Relaxed structures from a DFT study of Fe on Ga's site at the Ga core of the 30° Shockley partial in GaAs (F-43m)

They can include metastable forms and reference structures, such as a clean host or a free molecule. Learned potentials proposed many of the starting structures, and made any amorphous part.

The defect in the perfect supercell (As288FeGa287, charge +1, net moment 4 μB), relaxed in r2SCAN:
576
Lattice="20.8284 -19.6372 0 20.8284 19.6372 0 0 0 16.0337" pbc="T T T"
As 20.829 -17.184 -0.001
Ga 23.143 -16.366 0
As 16.2 -13.911 -0.001
As 23.142 -13.911 0
Ga 18.514 -13.093 0
Ga 25.457 -13.094 0
As 11.572 -10.638 -0.001
As 18.514 -10.638 0
As 25.456 -10.639 0
Ga 13.885 -9.821 0
Ga 20.828 -9.82 0
Ga 27.77 -9.822 0.001
As 13.886 -7.365 -0.001
As 20.829 -7.364 0
As 27.769 -7.366 0
Ga 9.257 -6.548 0
Ga 16.2 -6.547 0
Ga 23.143 -6.547 0
As 9.257 -4.092 -0.001
As 16.2 -4.091 -0.001
As 23.143 -4.092 0
As 37.027 -4.093 -0.001
Ga 4.629 -3.275 0
Ga 11.571 -3.275 0
Ga 18.514 -3.274 0
Ga 25.457 -3.275 0
As 4.629 -0.819 -0.001
As 11.571 -0.819 -0.001
As 18.514 -0.818 -0.001
As 25.457 -0.82 -0.001
As 39.343 -0.819 0
Ga 0.001 -0.002 0
Ga 6.943 -0.002 0
Ga 13.885 -0.001 0
Ga 20.828 -0.001 0
Ga 27.771 -0.003 -0.001
Ga 34.715 -0.003 0
As 6.943 2.454 0
As 13.885 2.455 -0.001
As 20.828 2.454 -0.001
As 27.771 2.453 -0.001
As 34.715 2.453 -0.001
Ga 9.257 3.271 0
Ga 16.199 3.272 0
Ga 23.142 3.272 0
Ga 30.085 3.27 0
Ga 37.029 3.271 0
As 9.257 5.727 0
As 16.2 5.729 -0.001
As 23.142 5.727 -0.001
As 30.086 5.725 -0.001
Ga 11.57 6.546 0
Ga 18.514 6.545 0
Ga 25.457 6.544 0
Ga 32.399 6.543 0
As 11.572 9.003 -0.002
As 18.514 9.001 -0.001
As 25.457 8.999 -0.001
Ga 13.885 9.824 0.002
Ga 20.828 9.818 0
Ga 27.771 9.816 0
As 20.828 12.273 -0.001
As 27.771 12.271 -0.001
Ga 16.195 13.087 0.002
Ga 23.142 13.09 -0.001
As 23.143 15.545 -0.001
Ga 18.514 16.362 -0.001
Ga 19.672 -16.366 2.004
As 19.672 -13.91 2.004
As 26.614 -13.911 2.004
Ga 15.043 -13.093 2.004
Ga 21.986 -13.093 2.004
As 15.043 -10.638 2.004
As 21.985 -10.638 2.004
As 28.928 -10.638 2.004
Ga 10.414 -9.821 2.004
Ga 17.357 -9.82 2.004
Ga 24.299 -9.82 2.005
As 10.414 -7.366 2.004
As 17.357 -7.364 2.004
As 24.3 -7.365 2.004
As 31.244 -7.365 2.002
Ga 33.561 -6.552 2.002
Ga 12.728 -6.548 2.004
Ga 19.671 -6.547 2.004
Ga 26.614 -6.547 2.006
As 5.786 -4.093 2.004
As 12.729 -4.092 2.004
As 19.671 -4.091 2.004
As 26.615 -4.093 2.003
As 33.558 -4.094 2.002
Ga 8.1 -3.275 2.004
Ga 15.042 -3.274 2.004
Ga 21.986 -3.274 2.004
Ga 28.929 -3.277 2.003
Ga 35.871 -3.275 2.003
As 1.158 -0.819 2.004
As 8.1 -0.819 2.004
As 15.043 -0.818 2.004
As 21.986 -0.819 2.004
As 28.929 -0.821 2.003
As 35.872 -0.82 2.004
Ga 3.472 -0.002 2.004
Ga 10.414 -0.002 2.004
Ga 17.357 -0.001 2.004
Ga 24.299 -0.002 2.004
Ga 31.242 -0.005 2.005
Ga 38.186 -0.001 2.004
As 3.472 2.453 2.004
As 10.414 2.454 2.004
As 17.357 2.455 2.003
As 24.3 2.453 2.004
As 31.244 2.452 2.003
As 38.186 2.454 2.004
Ga 5.785 3.271 2.004
Ga 12.727 3.271 2.004
Ga 19.671 3.272 2.004
Ga 26.614 3.271 2.004
Ga 33.557 3.27 2.004
As 12.728 5.728 2.003
As 19.671 5.727 2.004
As 26.614 5.726 2.004
As 33.557 5.726 2.004
Ga 8.099 6.544 2.005
Ga 15.041 6.544 2.003
Ga 21.985 6.545 2.004
Ga 28.928 6.543 2.004
As 15.043 9.001 2.005
As 21.985 9 2.004
As 28.928 8.998 2.004
Ga 10.414 9.817 2.004
Ga 17.357 9.817 2.004
Ga 24.299 9.817 2.004
As 17.358 12.272 2.005
As 24.299 12.272 2.003
Ga 19.672 13.091 2.003
Ga 26.614 13.089 2.004
As 19.672 15.546 2.003
Ga 21.986 16.363 2.004
As 20.829 -17.183 4.008
Ga 23.143 -16.366 4.008
As 16.2 -13.91 4.008
As 23.143 -13.911 4.008
Ga 18.514 -13.093 4.008
Ga 25.456 -13.093 4.009
As 11.572 -10.638 4.008
As 18.514 -10.637 4.008
As 25.457 -10.638 4.008
Ga 13.886 -9.82 4.008
Ga 20.828 -9.82 4.009
Ga 27.77 -9.821 4.008
As 13.886 -7.365 4.008
As 20.829 -7.364 4.008
As 27.772 -7.366 4.008
Ga 9.257 -6.548 4.008
Ga 16.2 -6.547 4.008
Ga 23.143 -6.547 4.009
Ga 30.086 -6.549 4.007
As 9.257 -4.093 4.008
As 16.2 -4.091 4.008
As 23.143 -4.092 4.008
As 30.086 -4.093 4.007
As 37.029 -4.091 4.007
Ga 4.628 -3.275 4.008
Ga 11.571 -3.275 4.008
Ga 18.514 -3.274 4.008
Ga 25.457 -3.275 4.008
Ga 32.4 -3.276 4.007
As 4.629 -0.82 4.008
As 11.571 -0.819 4.008
As 18.514 -0.818 4.008
As 25.457 -0.82 4.008
As 32.401 -0.821 4.008
As 39.343 -0.819 4.008
Ga 0 -0.001 4.008
Ga 6.942 -0.002 4.008
Ga 13.885 -0.001 4.008
Ga 20.828 -0.001 4.008
Ga 27.771 -0.003 4.008
Ga 34.715 -0.002 4.008
As 6.943 2.453 4.008
As 13.885 2.455 4.008
As 20.828 2.454 4.008
As 27.771 2.452 4.008
As 34.715 2.453 4.008
Ga 9.256 3.271 4.008
Ga 16.199 3.272 4.008
Ga 23.142 3.272 4.008
Ga 30.085 3.269 4.008
Ga 37.029 3.271 4.008
As 9.257 5.726 4.008
As 16.199 5.728 4.008
As 23.142 5.726 4.008
As 30.086 5.725 4.008
Ga 11.57 6.544 4.009
Ga 18.514 6.545 4.008
Ga 25.457 6.544 4.008
Ga 32.4 6.543 4.008
As 11.571 8.999 4.008
As 18.514 9 4.008
As 25.457 8.999 4.008
Ga 13.885 9.816 4.009
Ga 20.828 9.818 4.008
Ga 27.771 9.816 4.008
As 13.887 12.272 4.01
As 20.828 12.273 4.008
As 27.771 12.271 4.008
Ga 16.2 13.091 4.008
Ga 23.143 13.09 4.008
As 23.143 15.545 4.008
Ga 18.514 16.363 4.008
Ga 19.672 -16.365 6.012
As 19.672 -13.91 6.012
As 26.614 -13.911 6.012
Ga 15.043 -13.093 6.012
Ga 21.985 -13.093 6.013
As 15.043 -10.637 6.012
As 21.986 -10.637 6.012
As 28.928 -10.638 6.012
Ga 10.414 -9.821 6.013
Ga 17.357 -9.82 6.013
Ga 24.299 -9.82 6.013
As 10.414 -7.366 6.012
As 17.357 -7.364 6.012
As 24.3 -7.365 6.012
As 31.242 -7.365 6.012
Ga 12.728 -6.548 6.013
Ga 19.671 -6.546 6.013
Ga 26.614 -6.548 6.013
Ga 33.554 -6.546 6.013
As 5.786 -4.093 6.012
As 12.729 -4.092 6.012
As 19.672 -4.091 6.012
As 26.615 -4.093 6.012
As 33.557 -4.092 6.012
Ga 8.1 -3.275 6.012
Ga 15.042 -3.274 6.013
Ga 21.986 -3.274 6.013
Ga 28.928 -3.276 6.013
Ga 35.872 -3.275 6.012
As 1.158 -0.819 6.012
As 8.1 -0.82 6.012
As 15.043 -0.818 6.012
As 21.986 -0.819 6.012
As 28.929 -0.82 6.012
As 35.872 -0.819 6.012
Ga 3.472 -0.001 6.012
Ga 10.414 -0.002 6.012
Ga 17.356 -0.001 6.013
Ga 24.3 -0.002 6.013
Ga 31.242 -0.003 6.012
Ga 38.186 -0.001 6.012
As 3.472 2.454 6.012
As 10.414 2.454 6.012
As 17.357 2.456 6.012
As 24.3 2.453 6.012
As 31.244 2.452 6.012
As 38.186 2.454 6.012
Ga 5.785 3.271 6.013
Ga 12.727 3.271 6.013
Ga 19.671 3.272 6.013
Ga 26.614 3.27 6.013
Ga 33.557 3.271 6.012
As 12.728 5.727 6.012
As 19.671 5.727 6.012
As 26.614 5.726 6.012
As 33.557 5.726 6.012
Ga 8.099 6.544 6.013
Ga 15.041 6.544 6.013
Ga 21.985 6.545 6.013
Ga 28.928 6.542 6.012
As 15.043 9 6.013
As 21.985 9 6.012
As 28.929 8.998 6.012
Ga 10.414 9.816 6.013
Ga 17.357 9.817 6.013
Ga 24.299 9.817 6.013
As 17.358 12.273 6.012
As 24.3 12.272 6.012
Ga 19.671 13.091 6.012
Ga 26.614 13.089 6.013
As 19.672 15.546 6.012
Ga 21.986 16.363 6.012
As 20.829 -17.183 8.016
Ga 23.143 -16.366 8.017
As 16.2 -13.91 8.016
As 23.143 -13.911 8.016
Ga 18.514 -13.092 8.017
Ga 25.457 -13.093 8.017
As 11.572 -10.638 8.016
As 18.514 -10.637 8.016
As 25.457 -10.638 8.017
Ga 13.886 -9.82 8.017
Ga 20.828 -9.82 8.017
Ga 27.771 -9.821 8.017
As 13.886 -7.365 8.016
As 20.829 -7.364 8.016
As 27.772 -7.365 8.017
Ga 9.257 -6.548 8.017
Ga 16.2 -6.547 8.017
Ga 23.143 -6.547 8.017
Ga 30.086 -6.548 8.018
As 9.257 -4.093 8.016
As 16.2 -4.091 8.016
As 23.143 -4.092 8.016
As 30.086 -4.093 8.017
As 37.029 -4.091 8.016
Ga 4.629 -3.275 8.017
Ga 11.571 -3.275 8.017
Ga 18.514 -3.273 8.017
Ga 25.457 -3.275 8.017
Ga 32.4 -3.276 8.017
As 4.629 -0.82 8.016
As 11.571 -0.819 8.016
As 18.514 -0.818 8.016
As 25.457 -0.82 8.016
As 32.401 -0.82 8.016
As 39.343 -0.819 8.016
Ga 0 -0.001 8.016
Ga 6.943 -0.002 8.017
Ga 13.885 -0.001 8.017
Ga 20.828 -0.001 8.017
Ga 27.771 -0.003 8.017
Ga 34.715 -0.002 8.016
As 6.943 2.453 8.016
As 13.885 2.455 8.017
As 20.828 2.454 8.016
As 27.772 2.452 8.017
As 34.715 2.454 8.016
Ga 9.256 3.271 8.017
Ga 16.199 3.272 8.018
Ga 23.143 3.271 8.017
Ga 30.085 3.269 8.017
Ga 37.029 3.272 8.016
As 9.257 5.726 8.017
As 16.199 5.729 8.017
As 23.143 5.727 8.016
As 30.086 5.725 8.017
Ga 11.57 6.544 8.017
Ga 18.514 6.545 8.017
Ga 25.457 6.544 8.017
Ga 32.4 6.543 8.017
As 11.571 9 8.017
As 18.514 9 8.016
As 25.457 8.999 8.016
Ga 13.884 9.817 8.017
Ga 20.828 9.818 8.017
Ga 27.771 9.816 8.017
As 13.887 12.272 8.014
As 20.828 12.273 8.016
As 27.771 12.271 8.016
Ga 16.2 13.091 8.016
Ga 23.143 13.091 8.017
As 23.143 15.545 8.016
Ga 18.514 16.363 8.016
Ga 19.672 -16.365 10.021
As 19.672 -13.91 10.021
As 26.614 -13.911 10.021
Ga 15.043 -13.093 10.021
Ga 21.986 -13.093 10.021
As 15.043 -10.638 10.021
As 21.986 -10.637 10.021
As 28.928 -10.638 10.021
Ga 10.414 -9.821 10.021
Ga 17.357 -9.82 10.021
Ga 24.3 -9.82 10.021
As 10.414 -7.365 10.021
As 17.357 -7.364 10.021
As 24.3 -7.365 10.021
As 31.244 -7.364 10.023
Ga 33.56 -6.551 10.023
Ga 12.728 -6.548 10.021
Ga 19.671 -6.547 10.021
Ga 26.614 -6.547 10.02
As 5.786 -4.092 10.02
As 12.729 -4.092 10.021
As 19.672 -4.091 10.021
As 26.615 -4.092 10.021
As 33.558 -4.093 10.021
Ga 8.1 -3.275 10.021
Ga 15.042 -3.274 10.021
Ga 21.986 -3.274 10.021
Ga 28.929 -3.277 10.022
Ga 35.871 -3.275 10.021
As 1.158 -0.819 10.02
As 8.1 -0.819 10.021
As 15.043 -0.818 10.021
As 21.986 -0.819 10.021
As 28.929 -0.821 10.021
As 35.872 -0.819 10.02
Ga 3.472 -0.001 10.021
Ga 10.414 -0.002 10.021
Ga 17.357 -0.001 10.021
Ga 24.3 -0.002 10.021
Ga 31.242 -0.004 10.02
Ga 38.186 -0.001 10.021
As 3.472 2.454 10.021
As 10.414 2.454 10.021
As 17.357 2.455 10.021
As 24.3 2.453 10.021
As 31.244 2.452 10.021
As 38.186 2.454 10.02
Ga 5.785 3.271 10.021
Ga 12.727 3.272 10.021
Ga 19.671 3.272 10.021
Ga 26.614 3.271 10.021
Ga 33.557 3.27 10.02
As 12.728 5.728 10.021
As 19.671 5.727 10.021
As 26.614 5.726 10.021
As 33.557 5.726 10.021
Ga 8.099 6.544 10.021
Ga 15.041 6.545 10.023
Ga 21.985 6.545 10.021
Ga 28.928 6.543 10.021
As 15.043 9.002 10.021
As 21.986 9 10.021
As 28.928 8.998 10.021
Ga 10.414 9.817 10.021
Ga 17.357 9.818 10.021
Ga 24.3 9.817 10.021
As 17.358 12.273 10.019
As 24.3 12.272 10.021
Ga 19.672 13.092 10.021
Ga 26.614 13.089 10.021
As 19.672 15.546 10.02
Ga 21.986 16.363 10.021
As 20.829 -17.183 12.025
Ga 23.143 -16.366 12.025
As 16.2 -13.91 12.025
As 23.143 -13.911 12.025
Ga 18.515 -13.093 12.025
Ga 25.457 -13.094 12.025
As 11.572 -10.638 12.025
As 18.514 -10.637 12.025
As 25.456 -10.638 12.025
Ga 13.886 -9.821 12.025
Ga 20.828 -9.82 12.025
Ga 27.77 -9.821 12.025
As 13.886 -7.365 12.025
As 20.829 -7.364 12.025
As 27.77 -7.366 12.025
Ga 30.085 -6.552 12.03
Ga 9.257 -6.548 12.025
Ga 16.2 -6.547 12.025
Ga 23.143 -6.547 12.025
As 9.257 -4.092 12.025
As 16.2 -4.091 12.025
As 23.143 -4.092 12.025
As 30.087 -4.095 12.026
As 37.028 -4.092 12.025
Ga 4.629 -3.275 12.025
Ga 11.571 -3.275 12.025
Ga 18.514 -3.274 12.025
Ga 25.457 -3.275 12.025
Ga 32.402 -3.277 12.028
As 4.629 -0.819 12.025
As 11.571 -0.819 12.025
As 18.514 -0.818 12.025
As 25.457 -0.82 12.025
As 32.401 -0.819 12.025
As 39.343 -0.819 12.024
Ga 0.001 -0.001 12.025
Ga 6.943 -0.002 12.025
Ga 13.885 -0.001 12.025
Ga 20.828 -0.001 12.025
Ga 27.771 -0.003 12.025
Ga 34.715 -0.002 12.024
As 6.943 2.454 12.025
As 13.885 2.455 12.025
As 20.828 2.454 12.025
As 27.771 2.453 12.025
As 34.715 2.454 12.025
Ga 9.257 3.271 12.025
Ga 16.199 3.272 12.025
Ga 23.142 3.272 12.025
Ga 30.085 3.27 12.025
Ga 37.029 3.271 12.025
As 9.257 5.727 12.025
As 16.2 5.729 12.025
As 23.143 5.727 12.025
As 30.086 5.725 12.025
Ga 11.57 6.546 12.026
Ga 18.514 6.545 12.025
Ga 25.457 6.544 12.025
Ga 32.4 6.543 12.025
As 11.571 9.004 12.027
As 18.514 9.001 12.025
As 25.457 8.999 12.025
Ga 13.885 9.825 12.025
Ga 20.828 9.818 12.025
Ga 27.771 9.816 12.025
As 13.873 12.286 12.046
As 20.828 12.273 12.025
As 27.771 12.272 12.025
Ga 16.196 13.088 12.023
Ga 23.142 13.09 12.025
As 23.143 15.545 12.025
Ga 18.514 16.363 12.025
Ga 19.672 -16.366 14.029
As 19.671 -13.911 14.029
As 26.614 -13.911 14.029
Ga 15.043 -13.094 14.029
Ga 21.986 -13.093 14.03
As 15.043 -10.638 14.029
As 21.985 -10.638 14.029
As 28.926 -10.638 14.029
Ga 10.414 -9.821 14.029
Ga 17.357 -9.82 14.029
Ga 24.299 -9.821 14.03
Ga 31.239 -9.814 14.03
As 10.414 -7.365 14.029
As 17.357 -7.364 14.029
As 24.3 -7.365 14.029
As 31.269 -7.354 14.029
Ga 12.728 -6.548 14.029
Ga 19.671 -6.547 14.03
Ga 26.614 -6.548 14.03
Fe 33.557 -6.547 14.029
As 5.786 -4.092 14.029
As 12.729 -4.092 14.029
As 19.671 -4.091 14.029
As 26.615 -4.093 14.029
As 33.559 -4.119 14.028
Ga 8.1 -3.275 14.029
Ga 15.043 -3.274 14.029
Ga 21.985 -3.274 14.03
Ga 28.929 -3.277 14.029
Ga 35.868 -3.275 14.029
As 1.158 -0.819 14.029
As 8.1 -0.819 14.029
As 15.043 -0.818 14.029
As 21.986 -0.819 14.029
As 28.928 -0.821 14.029
As 35.872 -0.817 14.029
Ga 3.472 -0.002 14.029
Ga 10.414 -0.002 14.029
Ga 17.357 -0.001 14.029
Ga 24.3 -0.002 14.029
Ga 31.242 -0.004 14.029
Ga 38.188 -0.002 14.029
As 3.472 2.454 14.029
As 10.414 2.454 14.029
As 17.357 2.455 14.029
As 24.3 2.453 14.029
As 31.243 2.453 14.029
As 38.185 2.454 14.029
Ga 5.786 3.271 14.029
Ga 12.728 3.272 14.029
Ga 19.671 3.272 14.029
Ga 26.614 3.271 14.029
Ga 33.557 3.27 14.029
As 12.728 5.729 14.029
As 19.671 5.727 14.029
As 26.614 5.726 14.029
As 33.557 5.726 14.029
Ga 8.1 6.543 14.03
Ga 15.041 6.547 14.03
Ga 21.985 6.545 14.029
Ga 28.928 6.543 14.029
As 15.041 9.005 14.029
As 21.985 9 14.029
As 28.928 8.998 14.029
Ga 17.356 9.819 14.029
Ga 24.299 9.817 14.029
As 17.354 12.274 14.029
As 24.3 12.272 14.029
Ga 19.669 13.09 14.029
Ga 26.614 13.089 14.029
As 19.671 15.545 14.029
Ga 21.986 16.363 14.029
Ga 30.085 -6.553 16.029
As 30.087 -4.095 16.031
Ga 32.402 -3.279 16.03
As 32.401 -0.82 16.032
As 13.873 12.285 16.011
